Relaxed structures: Bi(0001) on SiO2(0001) (quartz structure)

The metal film is strained to fit the substrate, and the learned potential PET-MAD placed it. DFT then relaxed the substrate's upper half and the film's two nearest planes, with the rest of the film rigid.

The strained film alone (54 Bi atoms), relaxed in r2SCAN+rVV10:
54
Lattice="2.4364 -12.6599 0 12.182 -4.2199 0 0 0 38.4289" pbc="T T F"
Bi 11.942 -13.206 22.637
Bi 7.864 -11.816 22.611
Bi 11.139 -8.994 22.578
Bi 7.04 -7.598 22.597
Bi 10.318 -4.751 22.595
Bi 6.229 -3.384 22.599
Bi 3.8 -10.386 22.664
Bi 2.988 -6.172 22.675
Bi 2.191 -1.946 22.657
Bi 11.101 -15.562 24.316
Bi 7.079 -14.154 24.343
Bi 10.297 -11.311 24.312
Bi 6.259 -9.929 24.336
Bi 9.494 -7.112 24.28
Bi 5.451 -5.713 24.345
Bi 2.975 -12.736 24.358
Bi 2.168 -8.514 24.38
Bi 1.343 -4.283 24.357
Bi 13.521 -15.024 27.15
Bi 9.46 -13.617 27.15
Bi 5.399 -12.211 27.15
Bi 12.708 -10.804 27.15
Bi 8.648 -9.397 27.15
Bi 4.587 -7.991 27.15
Bi 11.896 -6.584 27.15
Bi 7.836 -5.177 27.15
Bi 3.775 -3.771 27.15
Bi 11.896 -13.148 28.763
Bi 7.836 -11.742 28.763
Bi 3.775 -10.335 28.763
Bi 11.084 -8.928 28.763
Bi 7.023 -7.522 28.763
Bi 2.963 -6.115 28.763
Bi 10.272 -4.709 28.763
Bi 6.211 -3.302 28.763
Bi 2.151 -1.895 28.763
Bi 11.084 -15.493 31.161
Bi 7.023 -14.086 31.161
Bi 2.963 -12.679 31.161
Bi 10.272 -11.273 31.161
Bi 6.211 -9.866 31.161
Bi 2.151 -8.46 31.161
Bi 9.46 -7.053 31.161
Bi 5.399 -5.646 31.161
Bi 1.339 -4.24 31.161
Bi 13.521 -15.024 32.774
Bi 9.46 -13.617 32.774
Bi 5.399 -12.211 32.774
Bi 12.708 -10.804 32.774
Bi 8.648 -9.397 32.774
Bi 4.587 -7.991 32.774
Bi 11.896 -6.584 32.774
Bi 7.836 -5.177 32.774
Bi 3.775 -3.771 32.774

The substrate's slab alone (126 O and 63 Si atoms), relaxed in r2SCAN+rVV10:
189
Lattice="2.4364 -12.6599 0 12.182 -4.2199 0 0 0 38.4289" pbc="T T F"
O 4.667 -12.94 5.5
O 9.54 -12.94 5.5
O 2.231 -8.72 5.5
O 7.104 -8.72 5.5
O 11.976 -8.72 5.5
O 4.667 -4.5 5.5
O 9.54 -4.5 5.5
O 11.592 -14.593 5.584
O 4.283 -10.373 5.584
O 9.156 -10.373 5.584
O 1.847 -6.153 5.584
O 6.72 -6.153 5.584
O 11.592 -6.153 5.584
O 4.283 -1.933 5.584
O 14.402 -16.203 5.731
O 7.093 -11.983 5.731
O 11.966 -11.983 5.731
O 4.657 -7.763 5.731
O 9.53 -7.763 5.731
O 2.22 -3.543 5.731
O 7.093 -3.543 5.731
Si 6.13 -13.207 6.124
Si 11.003 -13.207 6.124
Si 3.693 -8.987 6.124
Si 8.566 -8.987 6.124
Si 1.257 -4.767 6.124
Si 6.13 -4.767 6.124
Si 11.003 -4.767 6.124
Si 3.755 -11.783 6.151
Si 8.628 -11.783 6.151
Si 13.5 -11.783 6.151
Si 6.191 -7.563 6.151
Si 11.064 -7.563 6.151
Si 3.755 -3.343 6.151
Si 8.628 -3.343 6.151
O 5.986 -13.323 7.738
O 10.858 -13.323 7.738
O 3.549 -9.103 7.738
O 8.422 -9.103 7.738
O 1.113 -4.883 7.738
O 5.986 -4.883 7.738
O 10.858 -4.883 7.738
O 3.887 -11.835 7.778
O 8.759 -11.835 7.778
O 13.632 -11.835 7.778
O 6.323 -7.615 7.778
O 11.196 -7.615 7.778
O 3.887 -3.395 7.778
O 8.759 -3.395 7.778
Si 4.807 -12.791 8.711
Si 9.679 -12.791 8.711
Si 2.37 -8.571 8.711
Si 7.243 -8.571 8.711
Si 12.116 -8.571 8.711
Si 4.807 -4.351 8.711
Si 9.679 -4.351 8.711
O 8.716 -13.954 9.27
O 13.589 -13.954 9.27
O 6.28 -9.734 9.27
O 11.153 -9.734 9.27
O 3.844 -5.514 9.27
O 8.716 -5.514 9.27
O 1.407 -1.294 9.27
O 5.512 -12.103 9.984
O 10.385 -12.103 9.984
O 3.076 -7.883 9.984
O 7.949 -7.883 9.984
O 12.821 -7.883 9.984
O 5.512 -3.663 9.984
O 10.385 -3.663 9.984
Si 13.48 -14.958 10.525
Si 6.171 -10.738 10.525
Si 11.044 -10.738 10.525
Si 3.735 -6.518 10.525
Si 8.607 -6.518 10.525
Si 1.298 -2.298 10.525
Si 6.171 -2.298 10.525
O 10.086 -15.177 11.128
O 2.777 -10.957 11.128
O 7.65 -10.957 11.128
O 12.523 -10.957 11.128
O 5.214 -6.737 11.128
O 10.086 -6.737 11.128
O 2.777 -2.517 11.128
O 7.658 -14.393 11.707
O 12.531 -14.393 11.707
O 5.222 -10.173 11.707
O 10.095 -10.173 11.707
O 2.785 -5.953 11.707
O 7.658 -5.953 11.707
O 0.349 -1.733 11.707
Si 11.051 -14.619 12.306
Si 3.742 -10.399 12.306
Si 8.615 -10.399 12.306
Si 1.306 -6.179 12.306
Si 6.178 -6.179 12.306
Si 11.051 -6.179 12.306
Si 3.742 -1.959 12.306
O 5.687 -13.21 12.927
O 10.559 -13.21 12.927
O 3.25 -8.99 12.927
O 8.123 -8.99 12.927
O 12.996 -8.99 12.927
O 5.687 -4.771 12.927
O 10.559 -4.771 12.927
O 3.749 -11.522 13.473
O 8.621 -11.522 13.473
O 13.494 -11.522 13.473
O 6.185 -7.302 13.473
O 11.058 -7.302 13.473
O 3.749 -3.083 13.473
O 8.621 -3.083 13.473
Si 4.689 -12.678 14.089
Si 9.562 -12.678 14.089
Si 2.252 -8.458 14.089
Si 7.125 -8.458 14.089
Si 11.998 -8.458 14.089
Si 4.689 -4.238 14.089
Si 9.562 -4.238 14.089
O 8.714 -13.939 14.622
O 13.587 -13.939 14.622
O 6.277 -9.719 14.622
O 11.15 -9.719 14.622
O 3.841 -5.5 14.622
O 8.714 -5.5 14.622
O 1.405 -1.28 14.622
O 5.479 -12.071 15.357
O 10.351 -12.071 15.357
O 3.042 -7.851 15.357
O 7.915 -7.851 15.357
O 12.788 -7.851 15.357
O 5.479 -3.631 15.357
O 10.351 -3.632 15.357
Si 13.328 -14.877 15.905
Si 6.019 -10.657 15.905
Si 10.892 -10.657 15.905
Si 3.583 -6.437 15.905
Si 8.456 -6.437 15.905
Si 1.146 -2.217 15.905
Si 6.019 -2.217 15.905
O 2.433 -10.978 16.839
O 7.305 -10.978 16.839
O 12.178 -10.978 16.839
O 4.869 -6.758 16.839
O 9.742 -6.758 16.839
O 2.433 -2.538 16.839
O 7.305 -2.538 16.839
O 7.412 -14.108 16.874
O 12.284 -14.108 16.874
O 4.975 -9.888 16.874
O 9.848 -9.888 16.874
O 2.539 -5.668 16.874
O 7.412 -5.668 16.874
O 12.284 -5.668 16.874
Si 7.432 -13.93 18.487
Si 12.305 -13.93 18.487
Si 2.542 -11.058 18.464
Si 7.415 -11.058 18.464
Si 12.288 -11.058 18.464
Si 4.996 -9.71 18.487
Si 9.869 -9.711 18.487
Si 4.979 -6.838 18.464
Si 9.851 -6.838 18.464
Si 2.56 -5.491 18.487
Si 7.433 -5.491 18.487
Si 12.305 -5.491 18.487
Si 2.542 -2.618 18.464
Si 7.415 -2.618 18.464
O 3.136 -12.486 18.89
O 8.009 -12.486 18.89
O 12.882 -12.486 18.89
O 5.572 -8.266 18.89
O 10.445 -8.266 18.89
O 3.136 -4.046 18.89
O 8.009 -4.046 18.89
O 10.808 -14.113 19.025
O 3.499 -9.893 19.025
O 8.372 -9.893 19.025
O 13.245 -9.893 19.025
O 5.936 -5.673 19.025
O 10.808 -5.673 19.025
O 3.499 -1.453 19.025
O 13.265 -15.065 19.114
O 5.956 -10.845 19.114
O 10.829 -10.845 19.114
O 3.519 -6.625 19.114
O 8.392 -6.625 19.114
O 1.083 -2.405 19.114
O 5.956 -2.405 19.114

The strained film alone (54 Bi atoms), relaxed in r2SCAN+rVV10:
54
Lattice="2.4364 -12.6599 0 12.182 -4.2199 0 0 0 38.4289" pbc="T T F"
Bi 11.919 -13.19 20.802
Bi 7.859 -11.784 20.802
Bi 3.798 -10.377 20.803
Bi 11.107 -8.97 20.802
Bi 7.047 -7.564 20.802
Bi 2.986 -6.157 20.802
Bi 10.295 -4.75 20.802
Bi 6.234 -3.344 20.802
Bi 2.174 -1.937 20.802
Bi 11.105 -15.531 22.514
Bi 7.044 -14.125 22.514
Bi 2.983 -12.718 22.514
Bi 10.293 -11.311 22.514
Bi 6.232 -9.905 22.514
Bi 2.171 -8.498 22.514
Bi 9.48 -7.091 22.514
Bi 5.42 -5.685 22.514
Bi 1.359 -4.278 22.514
Bi 13.528 -15.048 25.303
Bi 9.467 -13.641 25.303
Bi 5.406 -12.235 25.303
Bi 12.716 -10.828 25.303
Bi 8.655 -9.422 25.303
Bi 4.594 -8.015 25.303
Bi 11.903 -6.608 25.303
Bi 7.843 -5.202 25.303
Bi 3.782 -3.795 25.303
Bi 11.903 -13.173 26.915
Bi 7.843 -11.766 26.915
Bi 3.782 -10.359 26.915
Bi 11.091 -8.953 26.915
Bi 7.031 -7.546 26.915
Bi 2.97 -6.139 26.915
Bi 10.279 -4.733 26.915
Bi 6.218 -3.326 26.915
Bi 2.158 -1.919 26.915
Bi 11.091 -15.517 29.314
Bi 7.031 -14.11 29.314
Bi 2.97 -12.704 29.314
Bi 10.279 -11.297 29.314
Bi 6.218 -9.89 29.314
Bi 2.158 -8.484 29.314
Bi 9.467 -7.077 29.314
Bi 5.406 -5.67 29.314
Bi 1.346 -4.264 29.314
Bi 13.528 -15.048 30.927
Bi 9.467 -13.641 30.927
Bi 5.406 -12.235 30.927
Bi 12.716 -10.828 30.927
Bi 8.655 -9.422 30.927
Bi 4.594 -8.015 30.927
Bi 11.903 -6.608 30.927
Bi 7.843 -5.202 30.927
Bi 3.782 -3.795 30.927
